Relaxed structures from a DFT study of these cases:
- a Si dangling bond (backed by two Si and one O) near the interface of HfO2/SiO2 on Si(001)
- a Si dangling bond (backed by two Si and one O) with added F near the interface of HfO2/SiO2 on Si(001)

They can include metastable forms and reference structures, such as a clean host or a free molecule. Learned potentials proposed many of the starting structures, and made any amorphous part.

A periodic cell (FH4Hf33O130Si122, charge -1), relaxed in r2SCAN:
290
Lattice="10.8885 0 0 0 10.8885 0 1.0762 -0.3654 37.9438" pbc="T T T"
O 2.854 2.739 0.09
O 8.314 8.112 0.144
Si 4.035 3.859 0.272
Si 9.456 9.268 0.25
Si 1.599 1.739 0.4
Si 1.996 7.046 0.368
Si 4.099 9.378 0.388
Si 7.197 6.974 0.475
Si 7.513 1.794 0.556
Si 9.192 3.569 0.579
Si 0.239 8.158 1.528
Si 2.826 0.05 1.576
Si 5.679 2.78 1.632
Si 8.479 0.015 1.71
Si 3.028 5.463 1.704
Si 5.627 8.191 1.72
Si 0.109 2.764 1.843
Si 8.315 5.381 1.753
Si 4.273 1.368 2.946
Si 9.774 6.793 2.97
Si 1.534 9.544 2.973
Si 7.027 9.564 3.041
Si 6.948 4.102 3.131
Si 1.566 4.157 3.07
Si 4.343 6.799 3.108
Si 9.79 1.29 3.186
Si 5.625 0.031 4.378
Si 2.929 2.708 4.359
Si 8.355 2.704 4.426
Si 0.185 5.486 4.421
Si 2.891 8.195 4.37
Si 8.404 8.158 4.365
Si 5.652 5.44 4.516
Si 0.262 10.833 4.483
Si 1.599 1.371 5.788
Si 6.994 1.358 5.773
Si 4.269 4.011 5.781
Si 9.734 4.081 5.773
Si 7.064 6.83 5.802
Si 1.495 6.859 5.764
Si 9.729 9.508 5.787
Si 4.285 9.554 5.762
F 4.169 6.724 5.919
Si 3.022 5.584 7.033
Si 8.379 0.013 7.114
Si 5.648 2.703 7.139
Si 0.245 2.758 7.142
Si 2.956 0.027 7.158
Si 8.403 5.453 7.159
Si 5.666 8.195 7.163
Si 11.066 8.169 7.166
Si 1.634 4.186 8.43
Si 4.318 1.378 8.538
Si 9.739 1.38 8.468
Si 6.997 4.089 8.495
Si 1.578 9.525 8.497
Si 7.047 9.561 8.502
Si 4.313 6.828 8.584
Si 9.745 6.807 8.551
Si 11.07 -0.012 9.829
Si 8.357 2.718 9.849
Si 2.954 2.811 9.82
Si 5.708 0.028 9.876
Si 5.668 5.445 9.903
Si 11.13 5.438 9.866
Si 2.95 8.197 9.901
Si 8.375 8.189 9.887
Si 1.579 1.396 11.07
Si 9.701 4.099 11.189
Si 1.58 6.824 11.235
Si 7.01 6.826 11.245
Si 4.362 9.556 11.221
Si 7.036 1.37 11.292
Si 4.322 4.1 11.287
Si 9.719 9.545 11.274
Si 2.978 0.11 12.419
Si 11.07 2.664 12.431
Si 2.971 5.519 12.614
Si 8.366 5.473 12.588
Si 5.686 8.189 12.647
Si 11.116 8.183 12.599
Si 8.339 -0.029 12.703
Si 5.688 2.734 12.674
Si 1.534 4.044 13.721
Si 1.681 9.619 13.76
Si 9.798 1.336 13.935
Si 4.293 1.323 13.958
Si 7.029 4.133 14.035
Si 9.747 6.824 13.961
Si 4.259 6.922 14.061
Si 7.009 9.493 14.168
Si 2.63 2.524 15.079
Si 10.952 5.186 15.092
Si 0.569 0.196 15.177
Si 8.741 2.981 15.195
Si 3.287 8.777 15.235
Si 5.861 5.773 15.318
Si 5.101 10.404 15.262
Si 8.241 7.855 15.473
O 1.578 1.399 15.645
O 9.858 4.09 15.713
O 7.06 6.776 15.801
H 0.86 5.8 16.18
O 3.057 3.348 16.421
O 8.178 2.205 16.527
O 11.201 10.258 16.584
H 5.372 -0.06 16.668
O 5.119 5.404 16.73
O 2.493 8.653 16.709
O 8.908 8.117 16.97
Si 1.286 9.367 17.545
O 6.466 3.546 17.936
Si 7.859 2.725 18.019
Si 2.59 3.395 17.964
O 10.026 5.927 18.005
O 1.064 3.984 18.1
Si 5.308 4.656 18.133
Si 9.786 7.519 18.2
O 11.225 8.257 18.249
O 9.218 3.483 18.529
O 2.684 1.912 18.582
O 3.821 4.226 18.657
Si 10.496 4.507 18.651
O 1.966 10.266 18.713
O 7.465 1.499 18.975
O 5.94 5.589 19.304
Si 2.069 0.772 19.527
O 9.004 7.752 19.64
O 0.567 1.295 19.897
O 6.671 10.078 19.993
O 10.722 4.763 20.227
Si 7.538 0.552 20.262
O 9.132 0.26 20.462
Si 6.381 5.197 20.812
O 2.931 0.597 20.882
Si 10.396 1.045 21.062
O 7.825 4.543 21.095
Si 9.195 8.001 21.231
Hf 5.998 8.806 21.315
O 5.28 4.164 21.445
O 6.377 6.669 21.52
O 10.359 8.966 21.605
O 7.075 1.221 21.651
O 3.249 5.769 21.668
Hf 9.717 4.476 21.828
O 10.033 2.428 21.909
O 4.144 8.242 21.889
O 9.323 6.591 22.089
O 7.853 8.577 22.063
O 2.843 3.155 22.175
Si 3.883 4.375 22.196
O 1.545 7.707 22.157
O 11.056 0.294 22.342
Si 3.01 7.196 22.374
O 5.393 10.285 22.579
Hf 3.143 1.045 22.791
Hf 0.691 9.246 23.132
O 11.289 4.824 23.151
Hf 7.58 6.644 23.336
O 2.585 9.965 23.294
Hf 6.576 0.859 23.536
O 4.899 1.967 23.584
O 1.589 1.823 23.745
O 6.466 5.016 23.822
O 3.836 4.611 23.854
Hf 10.433 1.55 23.962
O 8.406 1.99 24.009
O 8.856 4.875 23.958
O 3.343 7.217 24.049
O 5.877 7.624 24.045
Hf 4.437 9.203 24.128
Hf 1.842 3.838 24.179
Hf 10.426 6.043 24.736
O 11.459 7.838 24.666
O 10.629 10.61 24.735
O 8.726 7.463 24.791
O 6.219 10.156 24.893
Hf 7.5 3.616 25.013
Hf 5.037 5.932 24.986
O 3.716 0.345 25.06
O 10.995 3.082 25.262
O 6.577 1.68 25.547
O 1.376 5.49 25.471
Hf 4.539 2.206 25.723
O 2.715 3.019 25.903
O 5.585 4.019 25.931
Hf 2.155 7.325 26.013
O 3.714 8.781 26.032
O 6.697 6.28 26.324
O 3.757 6.031 26.508
O 8.598 9.778 26.524
O 9.786 6.004 26.61
Hf 6.813 -0.236 26.759
O 1.451 0.781 26.844
Hf 8.294 7.594 26.786
Hf 10.517 10.426 26.792
O 7.993 3.766 26.904
O 1.278 9.127 26.869
Hf 3.016 10.481 26.907
O 9.919 1.458 27.032
Hf 0.936 2.721 27.162
O 4.689 0.896 27.352
O 6.486 8.825 27.554
Hf 6.506 4.922 27.893
O 9.969 7.955 28.019
O 1.948 6.915 28.071
O 7.263 1.141 28.191
O 10.386 3.921 28.199
O 2.236 3.8 28.317
Hf 8.873 2.502 28.378
O 4.901 3.676 28.451
Hf 3.377 5.477 28.495
O 8.019 6.182 28.547
Hf 9.951 5.86 28.754
O 5.221 6.396 28.845
O 2.768 9.733 28.868
O 10.615 10.342 28.871
Hf 0.83 8.518 28.979
Hf 5.594 1.887 29.207
O 0.92 1.874 29.338
O 7.296 3.478 29.4
Hf 5.755 8.337 29.387
O 5.408 10.499 29.661
O 3.72 1.517 29.887
O 11.069 6.94 30.105
Hf 2.349 2.978 30.201
O 9.278 1.891 30.268
O 2.902 5.116 30.377
O 7.372 8.209 30.359
Hf 3.604 10.375 30.523
Hf 10.895 0.497 30.584
O 9.532 4.678 30.728
O 4.395 8.481 30.881
O 0.91 9.368 30.883
O 5.841 2.514 31.23
Hf 7.923 3.255 31.396
O 1.936 0.865 31.595
O 1.043 3.694 31.646
Si 7.703 8.406 31.93
Si 10.566 4.513 31.952
O 3.492 3.383 32.066
O 7.057 4.939 32.053
Hf 11.158 7.876 32.145
O 2.386 7.217 32.25
O 9.165 7.842 32.182
O 9.871 0.099 32.266
O 7.456 9.954 32.297
Si 4.823 2.602 32.509
Hf 2.506 5.189 32.463
O 7.795 1.706 32.607
O 11.227 5.821 32.616
O 6.49 7.595 32.745
O 3.194 9.841 32.688
Si 8.397 0.25 32.914
O 4.252 1.111 32.856
O 4.713 5.949 32.932
Si 2.734 0.48 32.987
O 9.737 3.602 33.046
Hf 4.044 7.957 32.961
Si 6.364 5.941 33.082
O 5.438 3.314 33.836
O 11.176 8.737 33.919
O 1.912 0.781 34.303
O 2.43 5.207 34.414
O 8.247 0.068 34.532
O 7.177 5.834 34.486
Si 9.968 3.443 34.717
O 3.4 7.62 34.805
O 11.498 2.889 35.028
O 8.771 2.51 35.227
O 9.241 7.471 35.209
O 3.476 2.543 35.292
O 9.624 4.919 35.261
Si 1.944 1.964 35.431
Si 5.105 2.8 35.373
Si 2.424 6.458 35.443
Si 10.733 8.15 35.356
O 6.188 1.568 35.507
Si 8.471 6.066 35.463
Si 7.801 1.24 35.556
O 11.802 6.985 35.696
O 5.434 3.814 36.599
O 10.793 9.231 36.588
O 1.849 1.281 36.889
O 2.841 5.888 36.898
O 8.163 0.776 37.043
O 7.843 6.002 36.951
H 5.816 9.577 37.11
H 10.757 3.585 37.18
O 4.096 7.872 37.848

A periodic cell (FH4Hf33O130Si122, charge -1), relaxed in r2SCAN:
290
Lattice="10.8885 0 0 0 10.8885 0 1.0762 -0.3654 37.9438" pbc="T T T"
O 2.881 2.754 0.091
O 8.355 8.137 0.151
Si 9.497 9.296 0.235
Si 4.054 3.888 0.258
Si 2.056 7.081 0.346
Si 1.621 1.76 0.403
Si 4.146 9.415 0.391
Si 7.54 1.834 0.547
Si 7.236 7.001 0.479
Si 9.215 3.608 0.584
Si 0.3 8.18 1.493
Si 2.86 0.074 1.589
Si 5.704 2.834 1.615
Si 8.525 0.057 1.681
Si 3.055 5.49 1.704
Si 5.671 8.228 1.724
Si 0.137 2.799 1.84
Si 8.344 5.415 1.776
Si 4.297 1.438 2.93
Si 9.865 6.812 2.937
Si 1.566 9.551 2.983
Si 7.081 9.613 3.009
Si 6.95 4.142 3.145
Si 1.594 4.187 3.071
Si 4.378 6.832 3.108
Si 9.816 1.325 3.178
Si 5.677 0.109 4.312
Si 8.518 8.216 4.271
Si 8.375 2.742 4.423
Si 2.966 2.774 4.377
Si 0.25 5.521 4.44
Si 2.949 8.207 4.378
Si 0.297 -0.022 4.475
Si 5.677 5.513 4.531
Si 7.205 6.888 5.674
Si 4.322 9.65 5.669
Si 1.629 1.396 5.786
Si 7.007 1.402 5.771
Si 4.271 4.127 5.814
Si 9.752 4.111 5.772
Si 1.608 6.859 5.797
Si 9.779 9.526 5.78
Si 5.902 8.406 6.875
Si 2.977 0.033 7.147
Si 8.384 0.017 7.092
Si 5.648 2.748 7.138
Si 11.065 2.692 7.132
Si 2.829 5.392 7.147
Si 8.407 5.482 7.145
Si 0.224 8.173 7.163
F 4.978 7.285 7.604
Si 9.703 1.347 8.481
Si 4.319 1.391 8.527
Si 1.507 4.063 8.498
Si 7.01 4.108 8.49
Si 9.751 6.818 8.539
Si 1.587 9.546 8.497
Si 7.065 9.592 8.506
Si 3.585 6.115 9.223
Si 11.052 -0.029 9.827
Si 8.337 2.712 9.841
Si 2.952 2.788 9.843
Si 5.685 0.025 9.867
Si 5.657 5.355 9.937
Si 11.097 5.447 9.888
Si 2.88 8.207 9.921
Si 8.356 8.172 9.873
Si 1.562 1.369 11.079
Si 9.669 4.09 11.193
Si 6.97 6.806 11.224
Si 4.341 9.533 11.207
Si 7.013 1.36 11.296
Si 4.322 4.043 11.33
Si 1.537 6.836 11.258
Si 9.687 9.529 11.279
Si 2.96 0.074 12.422
Si 11.052 2.655 12.428
Si 2.95 5.503 12.578
Si 8.322 5.46 12.58
Si 5.656 8.164 12.639
Si 11.04 8.169 12.632
Si 8.311 -0.041 12.692
Si 5.667 2.667 12.721
Si 1.524 4.038 13.711
Si 1.649 9.595 13.761
Si 9.774 1.316 13.924
Si 4.268 1.269 13.986
Si 7.01 4.11 14.039
Si 9.691 6.8 13.978
Si 4.222 6.884 14.049
Si 6.982 9.47 14.157
Si 2.605 2.507 15.073
Si 10.932 5.169 15.082
Si 0.549 0.183 15.17
Si 8.729 2.967 15.188
Si 3.252 8.737 15.227
Si 5.829 5.751 15.313
Si 5.068 10.351 15.274
Si 8.197 7.83 15.478
O 1.53 1.406 15.645
O 9.856 4.059 15.716
O 6.996 6.78 15.823
H 0.836 5.79 16.169
O 3.036 3.334 16.415
O 8.157 2.194 16.52
O 11.183 10.244 16.579
H 5.348 -0.129 16.684
O 5.087 5.366 16.722
O 2.46 8.615 16.704
O 8.87 8.103 16.974
Si 1.262 9.346 17.536
Si 7.844 2.71 18.012
Si 2.57 3.378 17.956
O 6.448 3.527 17.95
O 10.001 5.913 18
O 1.046 3.969 18.097
Si 5.285 4.635 18.13
Si 9.757 7.506 18.195
O 11.193 8.247 18.249
O 9.2 3.468 18.529
O 2.664 1.891 18.569
Si 10.478 4.494 18.64
O 3.8 4.202 18.66
O 1.949 10.242 18.706
O 7.46 1.476 18.964
O 5.916 5.577 19.298
Si 2.051 0.752 19.513
O 8.981 7.735 19.642
O 11.439 1.276 19.887
O 6.659 10.065 19.99
O 10.706 4.754 20.218
Si 7.526 0.54 20.255
O 9.117 0.243 20.469
Si 6.367 5.187 20.802
O 2.913 0.585 20.872
Si 10.383 1.032 21.056
O 7.813 4.537 21.09
Si 9.183 7.989 21.229
Hf 5.988 8.792 21.308
O 5.27 4.152 21.443
O 6.364 6.657 21.515
O 7.059 1.216 21.642
O 10.346 8.956 21.604
O 3.239 5.76 21.666
Hf 9.705 4.466 21.817
O 10.023 2.417 21.902
O 4.134 8.234 21.892
O 9.314 6.581 22.09
O 7.84 8.564 22.062
O 2.83 3.147 22.169
Si 3.873 4.366 22.191
O 1.535 7.698 22.155
O 11.049 0.286 22.337
Si 2.999 7.186 22.372
O 5.386 10.274 22.573
Hf 3.13 1.036 22.776
O 11.277 4.814 23.145
Hf 0.681 9.239 23.126
Hf 7.569 6.632 23.329
O 2.575 9.958 23.29
Hf 6.565 0.851 23.526
O 4.887 1.957 23.575
O 1.581 1.816 23.74
O 6.455 5.005 23.821
O 3.827 4.599 23.85
Hf 10.425 1.544 23.953
O 8.397 1.983 24.004
O 8.845 4.867 23.958
O 3.331 7.207 24.048
O 5.866 7.613 24.043
Hf 4.429 9.194 24.12
Hf 1.831 3.831 24.171
Hf 10.417 6.037 24.726
O 11.449 7.834 24.663
O 10.621 10.606 24.732
O 8.715 7.457 24.784
O 6.21 10.149 24.888
Hf 7.492 3.608 25.009
Hf 5.027 5.924 24.982
O 3.707 0.338 25.057
O 10.987 3.075 25.258
O 6.567 1.674 25.539
O 1.366 5.484 25.463
Hf 4.528 2.201 25.709
O 2.705 3.015 25.899
O 5.576 4.012 25.933
Hf 2.145 7.32 26.006
O 3.704 8.775 26.026
O 6.688 6.277 26.321
O 3.747 6.025 26.505
O 8.591 9.777 26.518
O 9.779 6.002 26.604
Hf 6.807 -0.236 26.749
O 1.445 0.778 26.845
Hf 8.287 7.592 26.777
Hf 10.511 10.424 26.787
O 7.986 3.763 26.901
O 1.272 9.126 26.864
Hf 3.011 10.478 26.898
O 9.914 1.456 27.031
Hf 0.931 2.719 27.155
O 4.681 0.899 27.347
O 6.481 8.826 27.549
Hf 6.501 4.922 27.889
O 9.965 7.956 28.01
O 1.937 6.911 28.066
O 7.256 1.142 28.184
O 10.381 3.921 28.194
O 2.231 3.801 28.314
Hf 8.868 2.502 28.373
O 4.895 3.682 28.459
Hf 3.373 5.479 28.491
O 8.015 6.181 28.543
Hf 9.948 5.862 28.743
O 5.217 6.4 28.843
O 2.765 9.728 28.861
O 10.61 10.341 28.87
Hf 0.827 8.52 28.971
Hf 5.589 1.887 29.2
O 0.918 1.874 29.339
O 7.293 3.48 29.397
Hf 5.758 8.34 29.382
O 5.403 10.499 29.656
O 3.718 1.516 29.887
O 11.062 6.944 30.101
Hf 2.349 2.98 30.195
O 9.273 1.89 30.265
O 2.896 5.121 30.375
O 7.376 8.22 30.358
Hf 3.597 10.374 30.516
Hf 10.893 0.499 30.581
O 9.533 4.677 30.726
O 4.396 8.482 30.877
O 0.916 9.371 30.877
O 5.843 2.513 31.226
Hf 7.922 3.257 31.39
O 1.936 0.867 31.597
O 1.047 3.695 31.645
Si 10.57 4.514 31.947
Si 7.708 8.415 31.928
O 3.495 3.389 32.061
O 7.067 4.942 32.062
Hf 11.163 7.876 32.133
O 2.392 7.219 32.243
O 9.17 7.853 32.184
O 9.874 0.105 32.27
O 7.459 9.961 32.303
Si 4.825 2.607 32.504
Hf 2.508 5.192 32.458
O 7.798 1.715 32.611
O 11.231 5.823 32.61
O 6.497 7.601 32.743
O 3.2 9.846 32.685
Si 8.401 0.258 32.917
O 4.253 1.12 32.864
O 4.722 5.954 32.935
Hf 4.052 7.961 32.949
Si 2.738 0.484 32.986
O 9.747 3.605 33.047
Si 6.373 5.948 33.087
O 5.441 3.324 33.829
O 11.198 8.734 33.911
O 1.92 0.787 34.307
O 2.435 5.217 34.412
O 8.251 0.083 34.537
O 7.188 5.85 34.494
Si 9.976 3.454 34.715
O 3.408 7.637 34.797
O 11.502 2.894 35.04
O 8.774 2.531 35.229
O 9.26 7.485 35.211
O 3.48 2.558 35.294
O 9.639 4.933 35.257
Si 10.755 8.158 35.349
Si 1.952 1.971 35.433
Si 5.108 2.817 35.365
Si 2.441 6.471 35.435
O 6.19 1.586 35.51
Si 8.488 6.08 35.463
Si 7.804 1.261 35.554
O 11.82 6.994 35.71
O 5.438 3.842 36.585
O 10.819 9.252 36.572
O 1.868 1.292 36.896
O 2.888 5.911 36.888
O 8.167 0.809 37.046
O 7.876 6.021 36.961
H 5.875 9.631 37.129
H 10.769 3.665 37.193
O 4.168 7.897 37.829

A periodic cell (FH4Hf33O130Si122, charge -1), relaxed in r2SCAN:
290
Lattice="10.8885 0 0 0 10.8885 0 1.0762 -0.3654 37.9438" pbc="T T T"
O 2.871 2.765 0.071
O 8.354 8.124 0.146
Si 9.482 9.296 0.244
Si 4.047 3.895 0.256
Si 2.063 7.089 0.349
Si 1.623 1.759 0.4
Si 4.157 9.414 0.403
Si 7.234 6.994 0.488
Si 7.53 1.821 0.557
Si 9.209 3.591 0.586
Si 0.304 8.19 1.481
Si 2.862 0.082 1.584
Si 5.701 2.848 1.603
Si 8.491 0.035 1.704
Si 3.045 5.488 1.712
Si 5.676 8.227 1.74
Si 0.131 2.783 1.842
Si 8.356 5.408 1.775
Si 4.296 1.458 2.915
Si 9.88 6.816 2.918
Si 1.557 9.563 2.972
Si 6.947 4.148 3.139
Si 1.576 4.183 3.069
Si 4.369 6.832 3.114
Si 7.062 9.595 3.066
Si 9.798 1.316 3.182
Si 5.632 0.091 4.33
Si 8.504 8.172 4.282
Si 8.356 2.737 4.425
Si 2.955 2.767 4.351
Si 0.229 5.517 4.424
Si 2.927 8.216 4.364
Si 0.283 -0.031 4.479
Si 5.677 5.511 4.531
Si 7.188 6.858 5.705
Si 4.275 9.626 5.686
Si 1.633 1.393 5.779
Si 6.995 1.378 5.766
Si 4.276 4.104 5.793
Si 9.741 4.114 5.774
Si 1.588 6.863 5.776
Si 9.757 9.511 5.775
Si 6.374 8.923 6.405
Si 2.953 0.017 7.145
Si 8.407 0.039 7.086
Si 0.232 2.745 7.113
Si 5.645 2.736 7.122
Si 2.862 5.423 7.122
Si 0.213 8.164 7.148
Si 8.386 5.458 7.155
F 5.243 7.365 7.888
Si 4.32 1.374 8.51
Si 9.759 1.391 8.452
Si 1.543 4.089 8.502
Si 6.987 4.083 8.499
Si 9.743 6.81 8.527
Si 1.575 9.519 8.492
Si 7.114 9.624 8.495
Si 4.103 6.56 8.723
Si 5.7 0.002 9.848
Si 11.051 -0.034 9.817
Si 2.943 2.748 9.84
Si 8.35 2.698 9.832
Si 11.081 5.432 9.883
Si 2.891 8.163 9.912
Si 8.34 8.169 9.861
Si 5.614 5.306 9.983
Si 1.555 1.344 11.082
Si 9.67 4.068 11.194
Si 6.964 6.794 11.219
Si 4.359 9.514 11.193
Si 7.022 1.338 11.276
Si 1.544 6.79 11.261
Si 9.691 9.51 11.258
Si 4.284 3.997 11.362
Si 2.971 0.058 12.413
Si 11.051 2.634 12.431
Si 8.327 5.447 12.574
Si 2.946 5.478 12.63
Si 5.669 8.159 12.639
Si 11.081 8.159 12.605
Si 8.321 -0.061 12.691
Si 5.681 2.659 12.71
Si 1.508 4.009 13.732
Si 1.664 9.583 13.762
Si 9.775 1.304 13.932
Si 4.275 1.261 13.976
Si 7.008 4.103 14.038
Si 9.711 6.793 13.953
Si 4.24 6.891 14.057
Si 6.991 9.462 14.162
Si 2.612 2.487 15.082
Si 10.922 5.16 15.089
Si 0.549 0.165 15.174
Si 8.722 2.953 15.195
Si 3.264 8.737 15.241
Si 5.841 5.745 15.318
Si 5.083 10.351 15.278
Si 8.22 7.827 15.472
O 1.554 1.369 15.649
O 9.835 4.062 15.717
O 7.036 6.752 15.804
H 0.827 5.79 16.17
O 3.044 3.316 16.42
O 8.158 2.179 16.528
O 11.182 10.224 16.579
H 5.362 -0.121 16.684
O 5.095 5.38 16.728
O 2.471 8.617 16.714
O 8.889 8.092 16.967
Si 1.267 9.34 17.547
O 6.454 3.533 17.934
Si 7.844 2.706 18.018
Si 2.575 3.372 17.962
O 10.007 5.904 18.004
O 1.05 3.963 18.093
Si 5.291 4.637 18.134
Si 9.765 7.497 18.2
O 11.204 8.235 18.254
O 9.205 3.46 18.527
O 2.668 1.889 18.582
Si 10.482 4.486 18.648
O 3.805 4.203 18.656
O 1.947 10.245 18.711
O 7.445 1.483 18.975
O 5.923 5.574 19.302
Si 2.052 0.751 19.527
O 8.984 7.734 19.639
O 11.44 1.276 19.896
O 6.655 10.065 19.995
O 10.711 4.744 20.223
Si 7.522 0.54 20.264
O 9.115 0.249 20.462
Si 6.371 5.187 20.81
O 2.913 0.58 20.883
Si 10.379 1.033 21.063
O 7.816 4.534 21.091
Si 9.184 7.99 21.229
Hf 5.986 8.795 21.32
O 5.271 4.154 21.446
O 6.367 6.66 21.517
O 10.351 8.954 21.597
O 7.061 1.212 21.652
O 3.239 5.76 21.669
Hf 9.706 4.466 21.827
O 10.02 2.418 21.907
O 4.13 8.234 21.884
O 9.313 6.581 22.087
O 7.845 8.568 22.063
O 2.834 3.145 22.174
Si 3.874 4.366 22.197
O 1.533 7.696 22.159
O 11.038 0.283 22.344
Si 2.999 7.187 22.374
O 5.379 10.278 22.581
Hf 3.133 1.036 22.79
O 11.278 4.816 23.149
Hf 0.678 9.237 23.13
Hf 7.572 6.637 23.335
O 2.571 9.956 23.295
Hf 6.565 0.852 23.538
O 4.89 1.962 23.583
O 1.578 1.815 23.742
O 6.456 5.011 23.82
O 3.826 4.603 23.855
Hf 10.423 1.543 23.964
O 8.396 1.984 24.009
O 8.847 4.869 23.958
O 3.334 7.211 24.049
O 5.867 7.62 24.039
Hf 4.425 9.198 24.129
Hf 1.831 3.83 24.177
Hf 10.417 6.037 24.735
O 11.449 7.833 24.666
O 10.62 10.604 24.737
O 8.718 7.459 24.788
O 6.208 10.151 24.895
Hf 7.49 3.61 25.012
Hf 5.028 5.928 24.985
O 3.705 0.34 25.057
O 10.987 3.077 25.262
O 6.568 1.676 25.547
O 1.368 5.485 25.468
Hf 4.529 2.204 25.72
O 2.705 3.014 25.902
O 5.575 4.016 25.93
Hf 2.145 7.321 26.013
O 3.704 8.777 26.032
O 6.688 6.279 26.32
O 3.748 6.028 26.507
O 8.588 9.779 26.523
O 9.779 6.003 26.609
Hf 6.803 -0.235 26.76
O 1.443 0.779 26.846
Hf 8.287 7.595 26.783
Hf 10.508 10.424 26.794
O 7.986 3.766 26.902
O 1.27 9.126 26.868
Hf 3.007 10.479 26.905
O 9.911 1.457 27.034
Hf 0.929 2.719 27.163
O 4.68 0.895 27.349
O 6.48 8.824 27.554
Hf 6.501 4.924 27.892
O 9.963 7.958 28.014
O 1.939 6.913 28.07
O 7.256 1.144 28.19
O 10.379 3.923 28.198
O 2.23 3.801 28.317
Hf 8.867 2.504 28.379
O 4.896 3.68 28.453
Hf 3.372 5.478 28.496
O 8.012 6.186 28.544
Hf 9.945 5.863 28.752
O 5.217 6.398 28.845
O 2.761 9.734 28.866
O 10.608 10.343 28.874
Hf 0.825 8.521 28.978
Hf 5.588 1.89 29.206
O 0.915 1.876 29.339
O 7.293 3.484 29.399
Hf 5.754 8.338 29.388
O 5.403 10.501 29.658
O 3.716 1.52 29.887
O 11.062 6.944 30.104
Hf 2.344 2.981 30.202
O 9.273 1.895 30.268
O 2.896 5.119 30.377
O 7.371 8.216 30.362
Hf 3.598 10.378 30.521
Hf 10.89 0.5 30.587
O 9.53 4.683 30.727
O 4.392 8.485 30.877
O 0.908 9.372 30.882
O 5.837 2.521 31.227
Hf 7.919 3.263 31.396
O 1.932 0.871 31.596
O 1.04 3.698 31.647
Si 7.703 8.414 31.933
Si 10.564 4.518 31.951
O 3.488 3.389 32.066
O 7.061 4.947 32.064
Hf 11.159 7.88 32.145
O 2.388 7.22 32.245
O 9.165 7.852 32.185
O 9.868 0.109 32.272
O 7.455 9.962 32.302
Si 4.821 2.608 32.507
Hf 2.504 5.195 32.465
O 7.791 1.715 32.606
O 11.227 5.826 32.614
O 6.491 7.602 32.748
O 3.193 9.848 32.684
Si 8.393 0.26 32.919
O 4.251 1.118 32.855
O 4.716 5.956 32.939
Si 2.733 0.486 32.987
O 9.736 3.61 33.047
Hf 4.046 7.963 32.955
Si 6.367 5.949 33.093
O 5.439 3.324 33.829
O 11.187 8.738 33.919
O 1.914 0.789 34.305
O 2.427 5.225 34.416
O 8.239 0.085 34.537
O 7.181 5.85 34.498
Si 9.969 3.455 34.718
O 3.399 7.643 34.797
O 11.497 2.897 35.032
O 8.768 2.528 35.227
O 9.25 7.485 35.213
O 3.474 2.561 35.282
O 9.63 4.933 35.259
Si 1.947 1.975 35.432
Si 5.101 2.822 35.368
Si 2.433 6.478 35.443
Si 10.743 8.163 35.359
O 6.184 1.591 35.515
Si 8.479 6.08 35.472
Si 7.797 1.26 35.561
O 11.812 7.001 35.714
O 5.428 3.854 36.58
O 10.801 9.258 36.578
O 1.863 1.296 36.893
O 2.886 5.919 36.891
O 8.166 0.802 37.047
O 7.866 6.019 36.967
H 5.893 9.631 37.145
H 10.761 3.644 37.193
O 4.19 7.89 37.826
